Relaxed point defects in CsHfCuSe3 (Cmcm)

Each is one defect in a periodic cell, named by the atoms that it adds and removes. Nearby atoms may have rearranged, and its site needn't be the most stable one. Unless it was free, the lattice is the bulk crystal's, which may come from another functional.

One Se vacancy (Cs8Cu8Hf8Se23, charge +2), loosely relaxed in r2SCAN:
47
Lattice="5.853 -8.0538 0 3.902 0 -10.209 9.755 8.0538 0" pbc="T T T"
Hf 7.808 -0.026 -10.165
Hf 3.915 -0.051 -9.995
Se 11.693 -6.288 -9.689
Se 9.768 1.776 -9.719
Se 13.711 1.768 -9.74
Se 17.513 1.725 -9.636
Cs 5.873 -4.009 -7.66
Cs 13.667 -3.996 -7.658
Se 11.683 -1.016 -7.736
Se 7.814 -0.949 -7.658
Cu 5.873 0.523 -7.657
Cu 9.766 0.526 -7.671
Cu 13.185 0.762 -7.722
Cs 11.659 4.148 -7.681
Cu 8.293 -7.294 -7.586
Cs 9.741 -3.943 -7.636
Se 3.949 -1.008 -7.579
Se 13.709 1.732 -5.668
Se 7.747 -6.287 -5.574
Se 5.843 1.768 -5.606
Se 9.772 1.771 -5.633
Hf 11.699 -0.044 -5.324
Hf 7.806 -0.029 -5.143
Hf 3.913 0.011 -4.97
Se 13.723 -1.752 -4.671
Hf 15.609 0.078 -4.733
Se 11.621 6.289 -4.656
Se 5.843 -1.797 -4.588
Se 9.775 -1.792 -4.599
Se 11.73 0.951 -2.7
Cu 1.955 -0.576 -2.557
Cu 13.666 -0.584 -2.556
Se 7.814 0.915 -2.589
Cs 5.857 3.944 -2.582
Cs 13.635 3.983 -2.555
Cs 7.83 -4.077 -2.545
Cu 9.754 -0.562 -2.541
Cu 5.842 -0.546 -2.548
Se 3.885 0.923 -2.514
Cs 9.73 3.969 -2.528
Se 15.605 0.956 -2.421
Se 1.943 -1.794 -0.494
Se 5.864 -1.8 -0.513
Se 9.834 -1.763 -0.451
Se 13.59 -1.755 -0.445
Hf 11.706 0.077 -0.372
Hf 7.79 0.01 -0.13

One Cu vacancy (Cs8Cu7Hf8Se24, charge -1), loosely relaxed in r2SCAN:
47
Lattice="5.853 -8.0538 0 3.902 0 -10.209 9.755 8.0538 0" pbc="T T T"
Hf 11.674 0.03 -10.185
Hf 7.849 0.019 -10.134
Se 11.687 -6.266 -9.709
Se 9.752 1.77 -9.68
Se 13.672 1.795 -9.721
Se 17.556 1.793 -9.716
Cs 5.873 -3.908 -7.668
Cs 9.759 -3.901 -7.653
Se 3.894 -0.919 -7.657
Se 7.825 -0.9 -7.651
Se 11.708 -0.893 -7.667
Se 15.613 -0.92 -7.663
Cu 5.882 0.524 -7.655
Cu 13.657 0.55 -7.656
Cu 17.56 0.554 -7.662
Cs 11.691 4.059 -7.666
Cs 13.666 -3.944 -7.648
Se 7.802 -6.258 -5.607
Se 5.847 1.786 -5.6
Se 9.749 1.769 -5.632
Se 13.677 1.797 -5.596
Hf 11.667 0.014 -5.194
Hf 3.907 0.002 -5.079
Hf 7.85 0.023 -5.146
Hf 15.601 -0.015 -5.124
Se 5.862 -1.784 -4.619
Se 9.756 -1.805 -4.6
Se 13.644 -1.789 -4.616
Se 11.704 6.253 -4.621
Cs 7.803 -4.102 -2.559
Cu 1.944 -0.561 -2.561
Cu 5.846 -0.551 -2.558
Se 3.895 0.909 -2.55
Se 7.81 0.902 -2.558
Se 11.716 0.899 -2.559
Se 15.607 0.905 -2.558
Cs 9.747 3.907 -2.602
Cu 9.763 -0.568 -2.535
Cu 13.668 -0.574 -2.542
Cs 5.847 3.913 -2.504
Cs 13.648 3.945 -2.547
Se 1.956 -1.787 -0.498
Se 5.85 -1.806 -0.511
Se 9.742 -1.792 -0.474
Se 7.809 6.245 -0.486
Hf 0.011 -0.012 0.001
Hf 11.708 -0.003 -0.043

One Hf vacancy (Cs8Cu8Hf7Se24, charge -4), loosely relaxed in r2SCAN:
47
Lattice="5.853 -8.0538 0 3.902 0 -10.209 9.755 8.0538 0" pbc="T T T"
Hf 15.746 -0.007 -10.107
Se 9.799 1.772 -9.706
Se 13.607 1.789 -9.729
Se 6.058 1.891 -9.651
Se 17.343 1.912 -9.68
Cs 9.751 -4.06 -7.812
Cs 11.727 4.191 -7.772
Cs 5.809 -3.864 -7.669
Cs 13.715 -3.925 -7.675
Se 3.905 -0.849 -7.689
Cu 13.597 0.54 -7.701
Cu 17.544 0.596 -7.675
Se 7.835 -0.932 -7.631
Se 11.689 -0.948 -7.641
Se 15.59 -0.9 -7.63
Cu 5.904 0.561 -7.649
Cu 9.78 0.554 -7.64
Se 7.806 -6.234 -5.591
Se 5.869 1.816 -5.597
Se 9.766 1.817 -5.599
Se 13.641 1.794 -5.638
Hf 3.886 -0.036 -5.318
Hf 7.79 -0.009 -5.162
Hf 11.714 0.015 -5.051
Hf 15.624 0.04 -4.9
Se 5.873 -1.795 -4.583
Se 9.746 -1.814 -4.623
Se 13.643 -1.809 -4.627
Se 11.703 6.24 -4.626
Cu 9.719 -0.552 -2.582
Cu 13.593 -0.56 -2.571
Se 3.919 0.899 -2.587
Se 7.814 0.95 -2.577
Se 11.668 0.933 -2.584
Cs 13.701 3.867 -2.552
Cu 1.961 -0.596 -2.538
Cu 5.907 -0.544 -2.52
Se 15.6 0.846 -2.534
Cs 5.79 3.925 -2.546
Cs 7.781 -4.185 -2.446
Cs 9.756 4.062 -2.407
Se 13.446 -1.885 -0.564
Se 2.165 -1.913 -0.534
Se 5.902 -1.788 -0.487
Se 9.712 -1.766 -0.511
Hf 3.762 0.01 -0.106
Hf 7.803 0 -0.001

One interstitial Se atom (Cs8Cu8Hf8Se25, charge -2), relaxed in r2SCAN:
49
Lattice="5.853 -8.0538 0 3.902 0 -10.209 9.755 8.0538 0" pbc="T T T"
Hf 7.817 -0.633 -10.149
Hf 15.621 -0.043 -10.1
Hf 11.731 0.195 -10.058
Hf 9.73 -7.938 -10.007
Se 7.88 -3.217 -10.032
Se 5.929 1.686 -9.702
Se 9.663 1.733 -9.716
Se 13.756 1.907 -9.728
Se 17.48 1.74 -9.624
Cs 11.681 4.114 -7.789
Cs 13.642 -3.989 -7.737
Cu 13.68 0.585 -7.748
Cs 5.812 -3.906 -7.554
Se 3.894 -0.924 -7.57
Se 11.749 -0.895 -7.617
Se 15.562 -0.946 -7.604
Cu 17.523 0.489 -7.605
Cu 5.808 0.566 -7.61
Cu 9.859 0.577 -7.648
Cs 9.85 -3.941 -7.522
Se 7.829 -0.852 -7.522
Se 13.634 1.789 -5.674
Se 7.802 -6.233 -5.587
Se 5.831 1.845 -5.557
Se 9.793 1.864 -5.616
Hf 3.918 0.045 -4.97
Hf 11.703 0.047 -5
Hf 7.834 0.108 -5.006
Hf 15.597 0.065 -4.99
Se 11.66 6.282 -4.671
Se 13.63 -1.78 -4.6
Se 5.888 -1.742 -4.624
Se 9.739 -1.749 -4.558
Cs 13.628 3.955 -2.95
Cu 1.836 -0.471 -2.689
Cu 5.957 -0.377 -2.703
Cu 9.776 -0.458 -2.553
Cu 13.624 -0.519 -2.57
Se 15.527 1.018 -2.563
Se 7.875 1.094 -2.567
Cs 9.756 3.99 -2.602
Cs 7.811 -4.172 -2.499
Se 11.724 0.986 -2.536
Cs 5.816 3.979 -2.482
Se 3.876 0.823 -2.449
Se 1.527 -1.719 -0.675
Se 6.321 -1.65 -0.723
Se 13.617 -1.787 -0.521
Se 9.778 -1.733 -0.513

One interstitial Se atom (Cs8Cu8Hf8Se25, charge -1, atomic moments summing to 0.7 μB), relaxed in r2SCAN:
49
Lattice="5.853 -8.0538 0 3.902 0 -10.209 9.755 8.0538 0" pbc="T T T"
Hf 7.811 -0.429 -10.165
Hf 15.617 -0.042 -10.099
Hf 9.706 -7.92 -9.998
Hf 11.759 0.189 -10.027
Se 5.92 1.717 -9.699
Se 9.671 1.746 -9.714
Se 13.748 1.91 -9.721
Se 17.481 1.795 -9.634
Cu 13.687 0.566 -7.761
Cs 11.682 4.115 -7.767
Cs 13.646 -3.968 -7.709
Cs 5.856 -3.9 -7.591
Cs 9.805 -3.942 -7.576
Se 3.879 -0.906 -7.57
Se 11.744 -0.892 -7.607
Se 15.589 -0.931 -7.604
Cu 17.525 0.546 -7.61
Cu 5.809 0.569 -7.617
Cu 9.839 0.581 -7.649
Se 7.825 -0.848 -7.539
Se 13.648 1.76 -5.695
Se 7.804 -6.24 -5.561
Se 5.828 1.837 -5.554
Se 9.788 1.854 -5.603
Hf 3.914 0.032 -4.987
Hf 11.7 0.038 -4.979
Hf 15.597 0.042 -4.982
Hf 7.834 0.101 -5
Se 11.667 6.269 -4.659
Se 9.745 -1.757 -4.577
Se 13.632 -1.783 -4.594
Se 5.892 -1.75 -4.626
Cs 13.644 3.872 -3.081
Cu 1.868 -0.556 -2.623
Cu 5.916 -0.47 -2.634
Cu 9.773 -0.476 -2.566
Cu 13.621 -0.513 -2.572
Cs 9.731 3.966 -2.599
Cs 7.833 -4.164 -2.536
Se 3.876 0.811 -2.457
Se 7.838 1.026 -2.533
Se 11.714 0.982 -2.526
Se 15.568 0.969 -2.534
Cs 5.828 3.979 -2.483
Se 1.523 -1.76 -0.582
Se 6.314 -1.709 -0.629
Se 13.619 -1.764 -0.51
Se 9.784 -1.729 -0.509
Se 3.969 -3.013 -0.027

One interstitial Cs atom (Cs9Cu8Hf8Se24, charge +1), loosely relaxed in r2SCAN:
49
Lattice="5.853 -8.0538 0 3.902 0 -10.209 9.755 8.0538 0" pbc="T T T"
Hf 13.582 7.928 -10.164
Hf 15.485 -0.073 -10.122
Hf 7.762 0.025 -10.139
Hf 11.654 0.152 -10.076
Se 11.665 -6.328 -9.79
Se 17.439 1.665 -9.767
Se 9.653 1.897 -9.695
Se 13.62 1.856 -9.668
Cs 9.607 -3.865 -9.381
Cu 5.829 0.478 -7.763
Cs 13.558 -3.933 -7.673
Se 3.848 -0.956 -7.682
Se 7.811 -0.97 -7.695
Cu 13.529 0.53 -7.679
Cu 17.488 0.48 -7.72
Cu 9.671 0.59 -7.7
Cs 11.637 4.141 -7.685
Cs 15.56 4.102 -7.719
Se 15.495 -0.952 -7.642
Se 11.565 -0.926 -7.643
Cs 9.613 -3.861 -6.084
Se 5.809 1.747 -5.719
Se 9.715 1.88 -5.66
Se 7.636 -6.374 -5.646
Se 13.622 1.809 -5.639
Hf 3.808 -0.018 -5.06
Hf 15.483 -0.064 -5.01
Hf 11.662 0.147 -4.999
Hf 7.776 0.151 -5.007
Se 5.849 -1.753 -4.712
Se 13.488 -1.806 -4.62
Se 11.63 6.229 -4.649
Se 9.696 -1.471 -4.226
Cu 5.784 -0.203 -2.937
Cs 13.59 4.006 -2.75
Cs 7.687 -4.043 -2.622
Cu 1.889 -0.558 -2.622
Cu 13.554 -0.545 -2.598
Se 3.748 1.033 -2.645
Se 7.713 1.199 -2.574
Cs 9.71 4.017 -2.582
Se 15.532 0.889 -2.547
Se 11.705 1.041 -2.5
Cs 11.586 -4.023 -2.427
Cu 9.633 -0.195 -2.251
Se 5.849 -1.395 -0.911
Se 1.96 -1.81 -0.556
Se 9.579 -1.755 -0.465
Se 13.56 -1.821 -0.54

One interstitial Cu atom (Cs8Cu9Hf8Se24, charge +1), loosely relaxed in r2SCAN:
49
Lattice="5.853 -8.0538 0 3.902 0 -10.209 9.755 8.0538 0" pbc="T T T"
Hf 7.761 0.09 -10.197
Se 17.538 1.915 -9.831
Se 11.691 -6.17 -9.732
Se 13.652 1.832 -9.716
Se 9.744 1.853 -9.712
Cu 8.53 -6.946 -7.826
Cs 5.881 -3.946 -7.69
Cs 13.644 -3.896 -7.667
Cs 9.788 -3.759 -7.654
Se 4.014 -0.898 -7.731
Se 15.494 -0.922 -7.743
Se 7.774 -0.844 -7.671
Se 11.702 -0.831 -7.689
Cu 9.741 0.61 -7.651
Cs 11.708 4.058 -7.737
Cu 13.655 0.643 -7.605
Cu 5.91 0.702 -7.642
Cu 11.658 7.248 -6.61
Se 7.816 -6.252 -5.668
Se 5.859 1.895 -5.585
Se 9.738 1.881 -5.618
Se 13.619 1.883 -5.589
Hf 7.783 0.075 -5.15
Hf 11.617 0.065 -5.222
Hf 15.416 0.034 -5.096
Hf 3.964 0.105 -4.993
Se 5.857 -1.727 -4.629
Se 9.727 -1.713 -4.603
Se 13.597 -1.746 -4.607
Se 11.708 6.271 -4.497
Cs 3.903 -4.017 -2.559
Cs 7.797 -4.031 -2.58
Cu 5.836 -0.487 -2.571
Cu 13.672 -0.477 -2.555
Se 7.787 0.995 -2.577
Se 11.683 0.982 -2.593
Se 15.593 1.02 -2.625
Cs 11.694 -4.01 -2.518
Cu 9.732 -0.482 -2.527
Cu 1.97 -0.387 -2.542
Se 3.924 1.04 -2.544
Cs 9.741 3.997 -2.509
Se 1.951 -1.689 -0.542
Se 5.831 -1.702 -0.514
Se 9.728 -1.734 -0.501
Se 13.654 -1.694 -0.502
Hf 5.819 -7.952 -0.103
Hf 7.764 0.082 -0.097
Hf 11.645 0.06 -0.144

One interstitial Hf atom (Cs8Cu8Hf9Se24, charge +4), relaxed in r2SCAN:
49
Lattice="5.853 -8.0538 0 3.902 0 -10.209 9.755 8.0538 0" pbc="T T T"
Hf 11.668 0.145 -10.169
Hf 7.898 -0.047 -10.113
Se 9.66 1.877 -9.743
Se 13.673 1.884 -9.748
Se 11.467 -6.285 -9.605
Se 17.635 1.78 -9.624
Hf 9.614 -6.627 -7.661
Cs 13.638 -3.977 -7.659
Cs 5.886 -3.837 -7.65
Se 15.453 -1.082 -7.691
Se 3.91 -0.987 -7.651
Se 11.813 -0.685 -7.654
Cu 9.834 0.668 -7.691
Cu 13.868 0.733 -7.671
Cu 16.634 0.866 -7.687
Cs 11.706 4.069 -7.655
Cs 9.962 -3.363 -7.631
Se 7.947 -0.918 -7.62
Cu 6.315 0.621 -7.641
Se 7.851 -6.291 -5.713
Se 5.595 1.778 -5.697
Se 9.677 1.861 -5.602
Se 13.688 1.855 -5.568
Hf 15.399 -0.119 -5.203
Hf 11.654 0.134 -5.088
Hf 7.866 0.02 -4.991
Hf 3.835 -0.192 -4.766
Se 5.855 -1.78 -4.594
Se 13.513 -1.788 -4.618
Se 9.738 -1.721 -4.563
Se 11.602 6.236 -4.619
Cs 7.753 -4.074 -2.557
Cs 11.627 -4.072 -2.563
Cu 1.925 -0.602 -2.55
Cu 5.817 -0.5 -2.566
Cu 13.616 -0.543 -2.566
Se 15.59 0.9 -2.638
Se 7.739 1.002 -2.568
Cs 9.696 3.951 -2.573
Cu 9.712 -0.458 -2.54
Se 3.828 0.937 -2.478
Se 11.688 0.973 -2.528
Cs 13.628 3.956 -2.508
Se 1.968 -1.802 -0.477
Se 13.552 -1.789 -0.511
Se 5.866 -1.736 -0.512
Se 9.627 -1.742 -0.525
Hf 9.717 7.854 -0.343
Hf 11.523 -0.04 -0.084

Se in place of one Cs atom (Cs7Cu8Hf8Se25, charge +1), loosely relaxed in r2SCAN:
48
Lattice="5.853 -8.0538 0 3.902 0 -10.209 9.755 8.0538 0" pbc="T T T"
Hf 7.884 -0.022 -10.084
Se 17.708 1.82 -9.809
Se 5.906 1.708 -9.741
Se 9.75 1.834 -9.712
Se 13.677 1.806 -9.699
Se 3.867 -0.866 -7.665
Se 11.657 -0.878 -7.66
Se 15.617 -0.804 -7.655
Cu 5.943 0.458 -7.694
Cu 17.482 0.683 -7.661
Cs 11.609 4.16 -7.686
Cs 15.44 4.244 -7.686
Se 8.724 -5.234 -7.646
Cs 13.334 -3.92 -7.649
Se 7.903 -0.994 -7.639
Cu 9.722 0.611 -7.649
Cu 13.571 0.59 -7.622
Se 5.899 1.7 -5.62
Se 13.698 1.82 -5.573
Se 9.766 1.857 -5.603
Se 7.956 -6.245 -5.506
Hf 11.672 0.056 -5.214
Hf 7.877 0.012 -5.118
Hf 4.081 -0.126 -4.978
Hf 15.482 -0.081 -5.048
Se 11.72 6.268 -4.65
Se 5.978 -1.867 -4.594
Se 13.63 -1.79 -4.593
Se 9.827 -1.748 -4.583
Cu 1.952 -0.55 -2.603
Cu 5.877 -0.585 -2.557
Se 3.946 0.888 -2.568
Se 7.81 0.937 -2.554
Se 15.639 0.919 -2.556
Cs 5.862 3.943 -2.59
Cs 13.698 3.978 -2.62
Cs 7.862 -4.093 -2.47
Cu 9.769 -0.518 -2.521
Cu 13.665 -0.524 -2.534
Se 11.722 0.963 -2.521
Cs 9.761 3.964 -2.538
Se 2.063 -1.843 -0.549
Se 5.921 -1.781 -0.48
Se 9.752 -1.784 -0.48
Se 7.816 6.294 -0.486
Hf 11.595 -0.04 -0.094
Hf 0.187 -0.146 -0.001
Hf 7.769 0.059 -0.038

Se in place of one Cs atom (Cs7Cu8Hf8Se25, charge -1), loosely relaxed in r2SCAN:
48
Lattice="5.853 -8.0538 0 3.902 0 -10.209 9.755 8.0538 0" pbc="T T T"
Hf 7.781 -0.116 -10.177
Hf 15.436 -0.119 -10.181
Hf 9.679 -7.786 -9.988
Se 6.092 1.767 -9.684
Se 9.746 1.804 -9.679
Se 13.559 1.778 -9.69
Se 8.925 -5.622 -8.704
Cs 11.685 4.147 -7.692
Cs 6.036 -3.976 -7.627
Cs 13.47 -3.902 -7.591
Se 4.002 -0.968 -7.595
Se 7.924 -0.978 -7.615
Se 11.676 -0.925 -7.633
Se 15.725 -0.72 -7.644
Cu 6.001 0.492 -7.649
Cu 9.794 0.605 -7.604
Cu 13.609 0.558 -7.634
Cu 17.788 0.609 -7.42
Se 5.863 1.767 -5.6
Se 9.774 1.84 -5.558
Se 13.665 1.815 -5.588
Se 7.827 -6.262 -5.378
Hf 11.738 0.001 -5.178
Hf 7.858 0.003 -5.132
Hf 3.96 0.004 -5.007
Hf 15.643 0.05 -4.938
Se 5.914 -1.79 -4.575
Se 9.783 -1.77 -4.566
Se 13.68 -1.792 -4.607
Se 11.685 6.255 -4.603
Cs 13.685 4.106 -2.814
Cu 2.013 -0.56 -2.554
Cu 13.687 -0.559 -2.573
Cs 7.816 -4.123 -2.474
Cu 5.903 -0.569 -2.504
Cu 9.734 -0.575 -2.488
Se 3.952 0.895 -2.497
Se 7.816 0.934 -2.536
Se 11.684 0.891 -2.521
Se 15.639 0.924 -2.472
Cs 5.871 3.971 -2.542
Cs 9.775 3.966 -2.448
Se 9.678 -1.855 -0.457
Se 5.876 -1.84 -0.468
Se 1.871 -1.723 -0.449
Se 13.671 -1.687 -0.436
Se 13.21 1.975 -0.22
Hf 7.702 0.035 -0.018

Se in place of one Cs atom (Cs7Cu8Hf8Se25, charge -3), loosely relaxed in r2SCAN:
48
Lattice="5.853 -8.0538 0 3.902 0 -10.209 9.755 8.0538 0" pbc="T T T"
Hf 13.677 7.941 -10.16
Hf 7.793 0.001 -10.11
Se 11.631 -6.343 -9.762
Se 9.704 1.885 -9.761
Se 17.638 1.661 -9.686
Se 13.708 1.841 -9.719
Cs 13.174 -3.917 -7.714
Se 3.971 -1.067 -7.657
Se 15.545 -0.978 -7.682
Se 11.656 -0.779 -7.674
Cu 17.586 0.366 -7.664
Cu 5.907 0.498 -7.703
Cu 13.644 0.61 -7.658
Cu 9.718 0.702 -7.682
Cs 11.693 4.09 -7.698
Cs 6.288 -3.988 -7.631
Se 7.892 -0.902 -7.637
Se 9.727 -3.769 -7.424
Se 7.875 -6.417 -5.62
Se 5.763 1.698 -5.625
Se 13.733 1.831 -5.588
Se 9.729 1.908 -5.61
Hf 15.653 -0.014 -5.131
Hf 7.791 0.061 -5.131
Hf 11.68 0.056 -5.15
Hf 3.924 -0.096 -5.049
Se 9.758 -1.713 -4.675
Se 13.62 -1.778 -4.645
Se 11.696 6.139 -4.614
Se 5.917 -1.837 -4.54
Cs 11.632 -4.086 -2.76
Cs 7.835 -4.12 -2.584
Cu 1.946 -0.631 -2.589
Cu 13.602 -0.555 -2.582
Cu 9.754 -0.46 -2.621
Se 15.621 0.842 -2.563
Se 3.89 0.86 -2.56
Se 7.803 1.013 -2.558
Se 11.725 0.986 -2.551
Cu 5.913 -0.534 -2.491
Cs 9.743 3.967 -2.543
Cs 3.986 -4.128 -2.435
Se 9.735 -1.748 -0.562
Se 7.759 6.19 -0.562
Se 1.995 -1.871 -0.517
Se 5.899 -1.754 -0.439
Hf 11.729 0.022 -0.018
Hf 7.778 0.054 -0.015

Se in place of one Cs atom (Cs7Cu8Hf8Se25, charge -2, atomic moments summing to 0.6 μB), loosely relaxed in r2SCAN:
48
Lattice="5.853 -8.0538 0 3.902 0 -10.209 9.755 8.0538 0" pbc="T T T"
Hf 11.686 0.047 -10.203
Hf 13.671 7.96 -10.156
Hf 7.814 -0.023 -10.126
Se 5.823 1.704 -9.759
Se 9.71 1.866 -9.776
Se 17.608 1.671 -9.689
Se 13.71 1.829 -9.726
Cs 13.193 -3.899 -7.723
Se 3.963 -1.049 -7.66
Se 15.544 -0.977 -7.677
Se 11.658 -0.772 -7.664
Cu 17.584 0.381 -7.665
Cu 5.908 0.478 -7.707
Cu 13.656 0.607 -7.659
Cu 9.719 0.705 -7.687
Cs 11.694 4.087 -7.695
Cs 6.186 -3.98 -7.649
Se 7.91 -0.911 -7.642
Se 9.661 -3.788 -7.485
Se 7.832 -6.4 -5.621
Se 5.817 1.702 -5.636
Se 13.723 1.827 -5.589
Se 9.734 1.89 -5.603
Hf 3.918 -0.071 -5.053
Hf 7.82 0.039 -5.077
Hf 15.63 -0.031 -5.116
Hf 11.693 0.064 -5.124
Se 5.903 -1.832 -4.569
Se 13.612 -1.782 -4.641
Se 9.776 -1.706 -4.621
Se 11.707 6.158 -4.62
Cs 11.647 -4.092 -2.731
Cs 7.833 -4.129 -2.603
Cu 1.967 -0.624 -2.59
Cu 13.616 -0.554 -2.579
Cu 9.745 -0.455 -2.584
Se 15.63 0.846 -2.56
Se 3.898 0.875 -2.567
Se 7.793 1.008 -2.553
Cs 9.75 3.966 -2.555
Cu 5.901 -0.535 -2.532
Se 11.73 0.976 -2.543
Cs 3.975 -4.129 -2.448
Se 7.775 6.202 -0.552
Se 1.997 -1.856 -0.515
Se 5.906 -1.75 -0.479
Se 9.733 -1.753 -0.545
Hf 11.72 0 -0.004

Se in place of one Cu atom (Cs8Cu7Hf8Se25, charge +3), loosely relaxed in r2SCAN:
48
Lattice="5.853 -8.0538 0 3.902 0 -10.209 9.755 8.0538 0" pbc="T T T"
Hf 15.693 0.015 -10.074
Se 13.681 1.793 -9.767
Se 11.693 -6.266 -9.738
Se 9.765 1.716 -9.693
Se 17.574 1.818 -9.7
Cs 13.655 -4.009 -7.695
Cs 9.75 -3.877 -7.671
Se 3.853 -0.956 -7.677
Se 12 -0.857 -7.681
Se 9.76 0.317 -7.663
Cu 17.557 0.571 -7.657
Cu 13.924 0.667 -7.686
Cs 11.74 4.091 -7.653
Cs 5.853 -3.976 -7.624
Se 15.652 -0.961 -7.639
Se 7.513 -0.834 -7.64
Cu 5.574 0.671 -7.64
Se 7.8 -6.234 -5.613
Se 9.761 1.708 -5.639
Se 5.833 1.8 -5.562
Se 13.67 1.781 -5.579
Hf 3.829 0.021 -5.24
Hf 15.645 0.024 -5.058
Hf 7.606 -0.095 -4.958
Hf 11.864 -0.06 -4.871
Se 9.743 -1.749 -4.694
Se 13.716 -1.847 -4.613
Se 11.71 6.279 -4.58
Se 5.779 -1.817 -4.546
Cs 11.684 -4.064 -2.643
Cu 13.685 -0.569 -2.581
Cu 9.717 -0.548 -2.634
Se 3.907 0.931 -2.584
Se 15.607 0.933 -2.553
Se 7.811 0.973 -2.558
Cs 7.787 -4.095 -2.549
Cu 1.928 -0.549 -2.521
Cu 5.892 -0.544 -2.485
Se 11.716 0.914 -2.53
Cs 13.656 3.942 -2.511
Cs 9.771 3.974 -2.525
Se 9.837 -1.825 -0.57
Se 1.913 -1.824 -0.49
Se 7.812 6.272 -0.519
Se 5.86 -1.74 -0.426
Hf 8.004 -0.102 -0.158
Hf 3.757 -0.039 -0.243
Hf 15.583 0.024 -0.051

Se in place of one Cu atom (Cs8Cu7Hf8Se25, charge +1), relaxed in r2SCAN:
48
Lattice="5.853 -8.0538 0 3.902 0 -10.209 9.755 8.0538 0" pbc="T T T"
Hf 11.824 -0.114 -10.081
Hf 15.662 -0.026 -10.136
Se 9.821 1.794 -10.024
Se 5.86 1.77 -9.725
Se 13.711 1.776 -9.718
Se 17.596 1.78 -9.712
Cs 9.764 -3.914 -7.688
Cs 13.572 -3.771 -7.714
Se 3.856 -1.015 -7.701
Se 15.671 -0.968 -7.654
Se 7.765 -0.763 -7.663
Cu 5.641 0.531 -7.668
Cu 13.748 0.521 -7.692
Cu 17.57 0.538 -7.668
Cs 5.877 -3.993 -7.644
Se 11.755 -0.86 -7.616
Se 9.153 1.23 -7.611
Cs 11.702 4.007 -7.639
Se 7.834 -6.275 -5.627
Se 5.854 1.776 -5.627
Se 13.71 1.751 -5.614
Hf 3.895 -0.029 -5.257
Se 9.825 1.797 -5.266
Hf 15.644 -0.028 -5.118
Hf 11.811 -0.086 -4.975
Hf 7.712 -0.004 -4.865
Se 9.743 -1.776 -4.665
Se 13.729 -1.863 -4.595
Se 5.86 -1.835 -4.606
Se 11.738 6.232 -4.605
Se 3.891 0.894 -2.656
Cs 5.843 3.962 -2.675
Cu 9.774 -0.57 -2.606
Cu 13.675 -0.592 -2.563
Se 15.63 0.885 -2.574
Cs 13.676 3.913 -2.567
Cs 7.805 -4.113 -2.527
Cu 1.945 -0.602 -2.533
Cu 5.858 -0.583 -2.549
Se 7.818 0.899 -2.472
Se 11.75 0.883 -2.523
Cs 9.768 3.958 -2.44
Se 1.988 -1.833 -0.48
Se 5.859 -1.785 -0.477
Se 9.815 -1.828 -0.542
Se 7.832 6.234 -0.505
Hf 3.863 0.003 -0.258
Hf 9.774 8.05 -0.063

Se in place of one Cu atom (Cs8Cu7Hf8Se25, charge +2, atomic moments summing to 0.7 μB), relaxed in r2SCAN:
48
Lattice="5.853 -8.0538 0 3.902 0 -10.209 9.755 8.0538 0" pbc="T T T"
Hf 15.658 -0.006 -10.088
Se 11.681 -6.237 -9.773
Se 9.77 1.764 -9.847
Se 13.69 1.8 -9.757
Se 17.567 1.794 -9.712
Cs 9.747 -3.877 -7.689
Se 3.86 -0.971 -7.698
Se 11.957 -0.899 -7.721
Se 7.567 -0.833 -7.715
Cu 17.554 0.549 -7.671
Cu 13.905 0.646 -7.688
Cu 5.565 0.674 -7.699
Cs 7.829 3.993 -7.722
Cs 11.712 4.046 -7.691
Cs 5.85 -3.983 -7.64
Se 15.643 -0.977 -7.642
Se 9.767 0.288 -7.297
Se 7.794 -6.256 -5.63
Se 5.842 1.789 -5.611
Se 13.66 1.76 -5.587
Se 9.778 1.886 -5.404
Hf 3.854 0.009 -5.26
Hf 15.627 -0.003 -5.087
Hf 7.682 -0.07 -4.98
Hf 11.807 -0.051 -4.868
Se 5.822 -1.804 -4.595
Se 9.744 -1.787 -4.614
Se 13.682 -1.838 -4.613
Se 11.716 6.267 -4.603
Cs 7.788 -4.11 -2.552
Cu 13.672 -0.573 -2.579
Cu 9.716 -0.542 -2.579
Se 3.903 0.928 -2.636
Se 15.615 0.916 -2.577
Se 7.795 0.958 -2.576
Cs 5.841 3.962 -2.566
Cu 1.95 -0.563 -2.531
Cu 5.875 -0.556 -2.533
Se 11.722 0.909 -2.512
Cs 13.653 3.939 -2.541
Cs 9.78 4.023 -2.462
Se 1.964 -1.792 -0.481
Se 5.85 -1.77 -0.482
Se 9.78 -1.796 -0.527
Se 7.812 6.271 -0.512
Hf 3.87 0.037 -0.24
Hf 7.881 -0.024 -0.123
Hf 15.619 0.015 -0.07

Se in place of one Hf atom (Cs8Cu8Hf7Se25, charge -2), loosely relaxed in r2SCAN:
48
Lattice="5.853 -8.0538 0 3.902 0 -10.209 9.755 8.0538 0" pbc="T T T"
Hf 15.63 0.009 -10.171
Se 13.664 1.82 -9.761
Se 17.577 1.722 -9.662
Se 9.742 1.799 -9.716
Se 5.836 1.679 -9.582
Cu 13.61 0.52 -7.765
Cs 9.774 -4.022 -7.652
Cs 13.623 -3.979 -7.668
Se 11.673 -0.938 -7.684
Se 15.578 -0.942 -7.728
Cu 9.744 0.549 -7.677
Cs 11.68 4.146 -7.694
Cs 5.892 -3.972 -7.643
Se 7.84 -0.974 -7.62
Cu 17.61 0.403 -7.567
Cu 5.87 0.425 -7.486
Se 3.945 -1.132 -7.343
Se 13.592 1.804 -5.74
Se 7.872 -6.246 -5.643
Se 9.732 1.8 -5.623
Se 5.877 1.797 -5.534
Hf 3.885 -0.035 -5.135
Hf 7.786 -0.03 -5.12
Hf 11.72 0.031 -5.091
Hf 15.621 0.038 -5.077
Se 13.631 -1.797 -4.684
Se 9.776 -1.802 -4.597
Se 11.629 6.248 -4.575
Se 5.916 -1.806 -4.478
Se 15.562 1.131 -2.871
Cu 1.897 -0.403 -2.651
Cu 13.639 -0.426 -2.733
Se 11.666 0.972 -2.598
Cs 5.881 3.979 -2.553
Cs 9.73 4.022 -2.566
Cs 13.617 3.967 -2.579
Cs 7.827 -4.148 -2.522
Cu 5.902 -0.524 -2.453
Cu 9.757 -0.547 -2.549
Se 3.932 0.939 -2.485
Se 7.832 0.939 -2.532
Se 1.926 -1.722 -0.553
Se 13.671 -1.686 -0.64
Se 5.846 -1.821 -0.454
Se 9.766 -1.8 -0.51
Hf 3.879 -0.01 -0.037
Hf 7.804 -0.003 -0.002
Se 9.751 8.048 -0.005
